Relaxed structures from a DFT study of Ta((CH3)3CN)(CH3NCH2)(N(CH3)2)2 adsorbed on Al-terminated Al3Ta(110)

They can include metastable forms and reference structures, such as a clean host or a free molecule. Learned potentials proposed many of the starting structures, and made any amorphous part.

A slab (Al88C10H26N4Ta25), relaxed in rev-vdW-DF2 with the first 64 atoms held:
153
Lattice="13.8361 0 0 -3.2695 13.4442 0 0 0 27.5" pbc="T T F"
Al 2.39 0.84 6
Al 9.308 0.84 6
Al 0.252 2.521 6
Al 7.17 2.521 6
Al 5.032 4.201 6
Al 11.95 4.201 6
Al 2.893 5.882 6
Al 9.811 5.882 6
Al 0.755 7.562 6
Al 7.673 7.562 6
Al -1.383 9.243 6
Al 5.535 9.243 6
Al 3.397 10.923 6
Al 10.315 10.923 6
Al 1.259 12.604 6
Al 8.177 12.604 6
Al 0 0 7.36
Ta 6.918 0 7.36
Al 4.78 1.681 7.36
Ta 11.698 1.681 7.36
Ta 2.642 3.361 7.36
Al 9.56 3.361 7.36
Al 0.503 5.042 7.36
Ta 7.421 5.042 7.36
Ta -1.635 6.722 7.36
Al 5.283 6.722 7.36
Ta 3.145 8.403 7.36
Al 10.063 8.403 7.36
Al 1.007 10.083 7.36
Ta 7.925 10.083 7.36
Ta -1.131 11.764 7.36
Al 5.787 11.764 7.36
Al 2.39 0.84 8.72
Al 9.308 0.84 8.72
Al 0.252 2.521 8.72
Al 7.17 2.521 8.72
Al 5.032 4.201 8.72
Al 11.95 4.201 8.72
Al 2.893 5.882 8.72
Al 9.811 5.882 8.72
Al 0.755 7.562 8.72
Al 7.673 7.562 8.72
Al -1.383 9.243 8.72
Al 5.535 9.243 8.72
Al 3.397 10.923 8.72
Al 10.315 10.923 8.72
Al 1.259 12.604 8.72
Al 8.177 12.604 8.72
Ta 0 0 10.079
Al 6.918 0 10.079
Ta 4.78 1.681 10.079
Al 11.698 1.681 10.079
Al 2.642 3.361 10.079
Ta 9.56 3.361 10.079
Ta 0.503 5.042 10.079
Al 7.421 5.042 10.079
Al -1.635 6.722 10.079
Ta 5.283 6.722 10.079
Al 3.145 8.403 10.079
Ta 10.063 8.403 10.079
Ta 1.007 10.083 10.079
Al 7.925 10.083 10.079
Al -1.131 11.764 10.079
Ta 5.787 11.764 10.079
Al 2.389 0.838 11.411
Al 9.309 0.852 11.415
Al 0.251 2.526 11.374
Al 7.179 2.528 11.417
Al 5.035 4.205 11.413
Al 11.956 4.215 11.433
Al 2.895 5.884 11.385
Al 7.674 7.56 11.376
Al -1.393 9.229 11.443
Al 5.531 9.241 11.409
Al 3.387 10.919 11.417
Al 10.316 10.921 11.369
Al 1.256 12.595 11.416
Al 8.178 12.61 11.41
Al 9.816 5.892 11.467
Al 0.745 7.549 11.463
Ta 6.916 0.002 12.792
Ta 11.717 1.704 12.783
Ta 2.66 3.351 12.771
Ta 7.434 5.068 12.796
Ta 3.136 8.38 12.784
Ta 7.908 10.1 12.766
Ta -1.153 11.745 12.786
Al 0.536 5.046 12.942
Ta 12.192 6.713 12.866
Al 0.001 0.005 12.974
Al 4.787 1.674 13.009
Al 5.286 6.726 12.984
Al 10.04 8.411 12.95
Al 5.778 11.774 13.01
Al 9.612 3.438 13.062
Al 0.954 10.01 13.077
Al 2.406 0.812 14.046
Al 9.317 0.863 14.046
Al 0.303 2.471 13.966
Al 7.183 2.528 14.046
Al 5.065 4.194 14.047
Al 2.954 5.857 13.996
Al 7.615 7.614 13.972
Al 5.499 9.256 14.04
Al 3.378 10.911 14.047
Al 10.265 10.981 13.953
Al 1.25 12.584 14.047
Al 8.159 12.639 14.043
Al 12.039 4.202 14.15
Al 0.773 7.5 14.228
Al -1.46 9.243 14.184
Al 9.745 5.981 14.273
Ta 12.076 6.702 15.854
H 9.892 9.114 15.953
N 12.331 4.417 16.094
H 0.631 4.532 16.094
N -1.835 8.996 16.123
N 10.182 6.413 16.16
H 10.348 3.705 16.327
H 1.667 6.298 16.331
C 0.921 7.131 16.281
H -0.035 2.911 16.447
H 8.05 4.734 16.362
H 7.444 7.21 16.398
H 10.689 10.651 16.436
C 10.708 9.543 16.545
H 11.608 2.492 16.628
C -0.187 4.004 16.597
H 1.477 8.027 16.634
H 0.201 9.467 16.59
C 11.34 3.557 16.764
H -0.954 10.789 16.842
C -0.813 9.696 16.933
N -0.221 6.838 17.108
H 8.529 8.428 17.127
C 8.136 7.414 17.235
C 9.228 6.325 17.308
C 8.448 4.991 17.357
H 10.523 9.336 17.616
H -0.112 4.181 17.683
H 9.05 4.157 17.73
H 11.296 3.764 17.849
H 7.588 5.103 18.036
H -0.901 9.424 17.999
H 7.527 7.38 18.152
C 0.028 6.714 18.524
C 10.011 6.495 18.619
H 10.766 5.701 18.72
H 0.803 5.949 18.728
H 10.523 7.47 18.652
H 0.402 7.668 18.946
H -0.888 6.434 19.065
H 9.338 6.435 19.488

A slab (Al88C10H26N4Ta25), relaxed in rev-vdW-DF2 with the first 64 atoms held:
153
Lattice="13.8361 0 0 -3.2695 13.4442 0 0 0 27.5" pbc="T T F"
Al 2.39 0.84 6
Al 9.308 0.84 6
Al 0.252 2.521 6
Al 7.17 2.521 6
Al 5.032 4.201 6
Al 11.95 4.201 6
Al 2.893 5.882 6
Al 9.811 5.882 6
Al 0.755 7.562 6
Al 7.673 7.562 6
Al -1.383 9.243 6
Al 5.535 9.243 6
Al 3.397 10.923 6
Al 10.315 10.923 6
Al 1.259 12.604 6
Al 8.177 12.604 6
Al 0 0 7.36
Ta 6.918 0 7.36
Al 4.78 1.681 7.36
Ta 11.698 1.681 7.36
Ta 2.642 3.361 7.36
Al 9.56 3.361 7.36
Al 0.503 5.042 7.36
Ta 7.421 5.042 7.36
Ta -1.635 6.722 7.36
Al 5.283 6.722 7.36
Ta 3.145 8.403 7.36
Al 10.063 8.403 7.36
Al 1.007 10.083 7.36
Ta 7.925 10.083 7.36
Ta -1.131 11.764 7.36
Al 5.787 11.764 7.36
Al 2.39 0.84 8.72
Al 9.308 0.84 8.72
Al 0.252 2.521 8.72
Al 7.17 2.521 8.72
Al 5.032 4.201 8.72
Al 11.95 4.201 8.72
Al 2.893 5.882 8.72
Al 9.811 5.882 8.72
Al 0.755 7.562 8.72
Al 7.673 7.562 8.72
Al -1.383 9.243 8.72
Al 5.535 9.243 8.72
Al 3.397 10.923 8.72
Al 10.315 10.923 8.72
Al 1.259 12.604 8.72
Al 8.177 12.604 8.72
Ta 0 0 10.079
Al 6.918 0 10.079
Ta 4.78 1.681 10.079
Al 11.698 1.681 10.079
Al 2.642 3.361 10.079
Ta 9.56 3.361 10.079
Ta 0.503 5.042 10.079
Al 7.421 5.042 10.079
Al -1.635 6.722 10.079
Ta 5.283 6.722 10.079
Al 3.145 8.403 10.079
Ta 10.063 8.403 10.079
Ta 1.007 10.083 10.079
Al 7.925 10.083 10.079
Al -1.131 11.764 10.079
Ta 5.787 11.764 10.079
Al 0.25 2.514 11.401
Al 7.165 2.517 11.388
Al 5.024 4.191 11.409
Al 2.884 5.88 11.415
Al 9.815 5.879 11.381
Al 0.753 7.557 11.412
Al 7.672 7.563 11.408
Al -1.38 9.236 11.41
Al 5.533 9.248 11.416
Al 3.402 10.932 11.418
Al 10.323 10.921 11.398
Al 1.258 12.606 11.414
Al 8.188 12.615 11.378
Al 2.389 0.837 11.467
Al 9.313 0.851 11.462
Al 11.949 4.196 11.466
Ta 6.924 0.025 12.797
Ta 2.62 3.357 12.757
Ta 7.405 5.047 12.773
Ta 12.178 6.709 12.788
Ta 3.144 8.405 12.788
Ta 7.931 10.096 12.789
Ta -1.106 11.733 12.753
Ta 11.743 1.68 12.885
Al -3.197 13.439 12.913
Al 4.73 1.659 13.04
Al 9.554 3.362 12.966
Al 0.462 5.024 13.022
Al 5.269 6.722 13.006
Al 10.063 8.412 12.998
Al 1.018 10.074 13.001
Al 5.803 11.812 13.053
Al 7.12 2.538 13.987
Al 4.993 4.204 14.041
Al 2.879 5.865 14.045
Al 9.761 5.913 13.975
Al 0.756 7.557 14.043
Al 7.654 7.576 14.042
Al -1.371 9.227 14.037
Al 5.534 9.257 14.049
Al 10.367 10.912 14.022
Al 1.267 12.582 14.047
Al 8.227 12.586 13.958
Al 0.321 2.545 14.076
Al 3.405 10.934 14.057
Al 2.389 0.768 14.249
Al 9.344 0.906 14.231
Al 11.847 4.231 14.274
Ta 11.957 1.806 15.871
H -2.662 13.395 15.939
C 1.22 0.867 15.964
N 0.336 2.074 16.003
N 9.672 1.228 16.143
H 9.062 3.262 16.15
H 12.203 6.488 16.11
N 11.721 3.69 16.209
H 2.069 3.243 16.382
H 9.798 5.596 16.425
H 8.35 11.92 16.358
H 6.428 12.558 16.451
H 7.807 2.105 16.701
C 8.893 2.337 16.713
H 0.521 4.074 16.673
C 1.04 3.116 16.766
H -0.243 5.673 16.846
C 9.3 0.025 16.916
H 1.837 0.834 16.88
H 4.93 13.368 16.944
C -1.296 5.943 17.003
N 12.269 0.312 17.229
H 9.889 11.835 17.234
C 8.884 12.311 17.236
C 11.634 4.73 17.285
C 10.202 5.294 17.407
H 9.176 2.503 17.769
H 1.11 2.839 17.834
H 9.505 4.576 17.853
H -1.338 6.635 17.859
H 9.676 0.088 17.952
H 10.22 6.193 18.041
H 8.351 11.949 18.138
C 12.952 0.713 18.453
H 13.138 1.792 18.48
H 0.091 0.197 18.557
C 12.001 4.128 18.648
H -0.773 3.853 18.694
H 11.389 3.238 18.858
H 12.342 0.458 19.343
H 11.813 4.864 19.444

A slab (Al88C10H26N4Ta25), relaxed in rev-vdW-DF2 with the first 64 atoms held:
153
Lattice="13.8361 0 0 -3.2695 13.4442 0 0 0 27.5" pbc="T T F"
Al 2.39 0.84 6
Al 9.308 0.84 6
Al 0.252 2.521 6
Al 7.17 2.521 6
Al 5.032 4.201 6
Al 11.95 4.201 6
Al 2.893 5.882 6
Al 9.811 5.882 6
Al 0.755 7.562 6
Al 7.673 7.562 6
Al -1.383 9.243 6
Al 5.535 9.243 6
Al 3.397 10.923 6
Al 10.315 10.923 6
Al 1.259 12.604 6
Al 8.177 12.604 6
Al 0 0 7.36
Ta 6.918 0 7.36
Al 4.78 1.681 7.36
Ta 11.698 1.681 7.36
Ta 2.642 3.361 7.36
Al 9.56 3.361 7.36
Al 0.503 5.042 7.36
Ta 7.421 5.042 7.36
Ta -1.635 6.722 7.36
Al 5.283 6.722 7.36
Ta 3.145 8.403 7.36
Al 10.063 8.403 7.36
Al 1.007 10.083 7.36
Ta 7.925 10.083 7.36
Ta -1.131 11.764 7.36
Al 5.787 11.764 7.36
Al 2.39 0.84 8.72
Al 9.308 0.84 8.72
Al 0.252 2.521 8.72
Al 7.17 2.521 8.72
Al 5.032 4.201 8.72
Al 11.95 4.201 8.72
Al 2.893 5.882 8.72
Al 9.811 5.882 8.72
Al 0.755 7.562 8.72
Al 7.673 7.562 8.72
Al -1.383 9.243 8.72
Al 5.535 9.243 8.72
Al 3.397 10.923 8.72
Al 10.315 10.923 8.72
Al 1.259 12.604 8.72
Al 8.177 12.604 8.72
Ta 0 0 10.079
Al 6.918 0 10.079
Ta 4.78 1.681 10.079
Al 11.698 1.681 10.079
Al 2.642 3.361 10.079
Ta 9.56 3.361 10.079
Ta 0.503 5.042 10.079
Al 7.421 5.042 10.079
Al -1.635 6.722 10.079
Ta 5.283 6.722 10.079
Al 3.145 8.403 10.079
Ta 10.063 8.403 10.079
Ta 1.007 10.083 10.079
Al 7.925 10.083 10.079
Al -1.131 11.764 10.079
Ta 5.787 11.764 10.079
Al 2.395 0.846 11.412
Al 9.309 0.843 11.42
Al 5.033 4.192 11.427
Al 11.945 4.196 11.386
Al 2.893 5.872 11.421
Al 9.803 5.873 11.412
Al 0.755 7.559 11.381
Al 7.667 7.56 11.418
Al -1.383 9.244 11.408
Al 5.536 9.238 11.414
Al 3.4 10.917 11.408
Al 10.316 10.935 11.416
Al 1.264 12.602 11.366
Al 8.185 12.615 11.42
Al 0.253 2.531 11.473
Al 7.169 2.519 11.455
Ta 11.71 1.712 12.808
Ta 7.393 5.038 12.773
Ta 12.186 6.734 12.771
Ta 3.13 8.383 12.778
Ta 7.929 10.091 12.789
Ta -1.107 11.779 12.78
Ta 3.673 13.415 12.753
Al 4.832 1.659 12.908
Ta 2.664 3.344 12.865
Al 0.491 5.054 12.942
Al 5.248 6.689 13.027
Al 10.054 8.409 13.011
Al 1.007 10.068 12.974
Al 5.8 11.756 13.006
Al 0.054 0.083 13.072
Al 9.508 3.342 13.055
Al 11.899 4.246 13.983
Al 9.77 5.891 14.045
Al 0.718 7.597 13.98
Al 5.537 9.226 14.045
Al -1.395 9.269 14.044
Al 3.422 10.891 14.035
Al 10.328 10.947 14.046
Al 1.333 12.533 13.95
Al 2.49 0.777 14.107
Al 9.312 0.825 14.057
Al 2.846 5.89 14.126
Al 7.657 7.55 14.051
Al 8.19 12.616 14.054
Al 7.137 2.456 14.208
Al 5.091 4.188 14.175
Al 0.238 2.654 14.302
Ta 2.707 3.243 15.648
H 4.951 0.839 16.009
C 6.234 2.817 16.036
N 2.831 1.044 16.071
N 2.825 5.56 16.08
N 0.812 3.107 16.15
N 4.841 3.368 16.189
H 0.727 5.769 16.193
H 0.785 0.522 16.293
H 4.931 5.931 16.287
H 12.428 1.549 16.419
H 3.894 7.375 16.371
H 6.924 3.562 16.486
H 12.005 4.098 16.487
H 0.799 12.821 16.536
C 4.092 0.485 16.583
H 1.641 7.254 16.603
H -1.344 12.635 16.572
C 1.756 0.273 16.727
H 6.343 1.905 16.657
C 1.623 6.149 16.692
C 3.967 6.31 16.657
H -0.664 5.215 17.235
C -0.098 3.062 17.336
C 12.719 4.224 17.319
C 12.855 1.789 17.406
H 4.235 0.75 17.648
C 4.7 3.676 17.629
H 1.733 0.464 17.814
H 13.389 0.913 17.787
H 1.566 5.913 17.771
H 3.957 6.256 17.759
H 3.681 4.018 17.898
H 5.412 4.451 17.961
H 12.014 1.976 18.09
H 4.906 2.763 18.213
H 12.128 4.2 18.248
C 0.739 3.159 18.625
H 1.484 2.352 18.669
H 1.268 4.121 18.682
H 0.094 3.077 19.514

A slab (Al88C10H26N4Ta25), relaxed in rev-vdW-DF2 with the first 64 atoms held:
153
Lattice="13.8361 0 0 -3.2695 13.4442 0 0 0 27.5" pbc="T T F"
Al 2.39 0.84 6
Al 9.308 0.84 6
Al 0.252 2.521 6
Al 7.17 2.521 6
Al 5.032 4.201 6
Al 11.95 4.201 6
Al 2.893 5.882 6
Al 9.811 5.882 6
Al 0.755 7.562 6
Al 7.673 7.562 6
Al -1.383 9.243 6
Al 5.535 9.243 6
Al 3.397 10.923 6
Al 10.315 10.923 6
Al 1.259 12.604 6
Al 8.177 12.604 6
Al 0 0 7.36
Ta 6.918 0 7.36
Al 4.78 1.681 7.36
Ta 11.698 1.681 7.36
Ta 2.642 3.361 7.36
Al 9.56 3.361 7.36
Al 0.503 5.042 7.36
Ta 7.421 5.042 7.36
Ta -1.635 6.722 7.36
Al 5.283 6.722 7.36
Ta 3.145 8.403 7.36
Al 10.063 8.403 7.36
Al 1.007 10.083 7.36
Ta 7.925 10.083 7.36
Ta -1.131 11.764 7.36
Al 5.787 11.764 7.36
Al 2.39 0.84 8.72
Al 9.308 0.84 8.72
Al 0.252 2.521 8.72
Al 7.17 2.521 8.72
Al 5.032 4.201 8.72
Al 11.95 4.201 8.72
Al 2.893 5.882 8.72
Al 9.811 5.882 8.72
Al 0.755 7.562 8.72
Al 7.673 7.562 8.72
Al -1.383 9.243 8.72
Al 5.535 9.243 8.72
Al 3.397 10.923 8.72
Al 10.315 10.923 8.72
Al 1.259 12.604 8.72
Al 8.177 12.604 8.72
Ta 0 0 10.079
Al 6.918 0 10.079
Ta 4.78 1.681 10.079
Al 11.698 1.681 10.079
Al 2.642 3.361 10.079
Ta 9.56 3.361 10.079
Ta 0.503 5.042 10.079
Al 7.421 5.042 10.079
Al -1.635 6.722 10.079
Ta 5.283 6.722 10.079
Al 3.145 8.403 10.079
Ta 10.063 8.403 10.079
Ta 1.007 10.083 10.079
Al 7.925 10.083 10.079
Al -1.131 11.764 10.079
Ta 5.787 11.764 10.079
Al 2.394 0.848 11.417
Al 9.309 0.843 11.38
Al 0.254 2.524 11.415
Al 7.179 2.531 11.434
Al 11.948 4.204 11.398
Al 2.897 5.879 11.367
Al 0.757 7.562 11.403
Al -1.383 9.245 11.408
Al 5.539 9.237 11.405
Al 3.398 10.925 11.405
Al 10.31 10.92 11.414
Al 1.257 12.613 11.411
Al 8.173 12.599 11.414
Al 5.04 4.211 11.468
Al 9.804 5.873 11.472
Al 7.672 7.545 11.453
Ta 6.929 0.001 12.762
Ta 11.71 1.674 12.781
Ta 2.655 3.388 12.797
Ta -1.619 6.718 12.755
Ta 3.127 8.418 12.761
Ta 7.91 10.058 12.793
Ta -1.138 11.764 12.801
Ta 7.428 5 12.889
Al 5.269 6.734 12.944
Al 10.037 8.37 12.943
Al 0.002 -0.001 13.013
Al 4.811 1.747 13.018
Al 9.592 3.359 13.047
Al 0.506 5.042 12.979
Al 1 10.094 13.006
Al 5.783 11.742 12.984
Al 2.843 5.931 13.949
Al 9.35 0.779 13.973
Al 12.005 4.206 14.014
Al 0.73 7.577 14.028
Al -1.399 9.226 14.042
Al 5.497 9.263 14.03
Al 3.39 10.944 14.04
Al 1.27 12.625 14.039
Al 8.185 12.574 14.046
Al 2.4 0.852 14.052
Al 0.276 2.526 14.053
Al 10.301 10.904 14.052
Al 7.18 2.416 14.152
Al 9.927 5.941 14.215
Al 7.567 7.519 14.203
Al 4.996 4.378 14.271
H 9.814 8.01 15.835
Ta 7.352 4.824 15.869
C 9.423 6.974 15.935
H 10.291 3.552 16.04
H 4.944 2.41 16.076
N 7.08 2.489 16.095
N 7.936 7.008 16.054
N 5.476 4.968 16.185
H 3.093 6.604 16.208
H 2.9 4.026 16.3
H 9.114 1.898 16.376
H 5.747 0.883 16.504
C 5.798 1.984 16.615
H 7.908 0.64 16.735
C 8.118 1.725 16.802
H 9.883 6.547 16.84
H 4.569 7.386 16.784
C 3.825 6.617 17.033
H 7.896 8.927 16.961
C 10.163 3.97 17.052
C 7.505 7.908 17.135
N 8.827 4.496 17.248
H 10.936 4.758 17.185
H 6.408 7.966 17.178
C 3.34 4.192 17.295
C 4.471 5.239 17.251
H 5.693 2.224 17.69
H 3.687 3.228 17.686
H 10.398 3.165 17.777
H 8.153 2.008 17.87
H 3.274 6.928 17.935
H 2.542 4.556 17.96
H 7.882 7.566 18.114
C 8.675 4.911 18.632
C 5.154 5.253 18.627
H 5.843 6.105 18.713
H 5.708 4.319 18.798
H 7.706 5.39 18.808
H 9.466 5.631 18.929
H 8.751 4.045 19.322
H 4.399 5.355 19.421
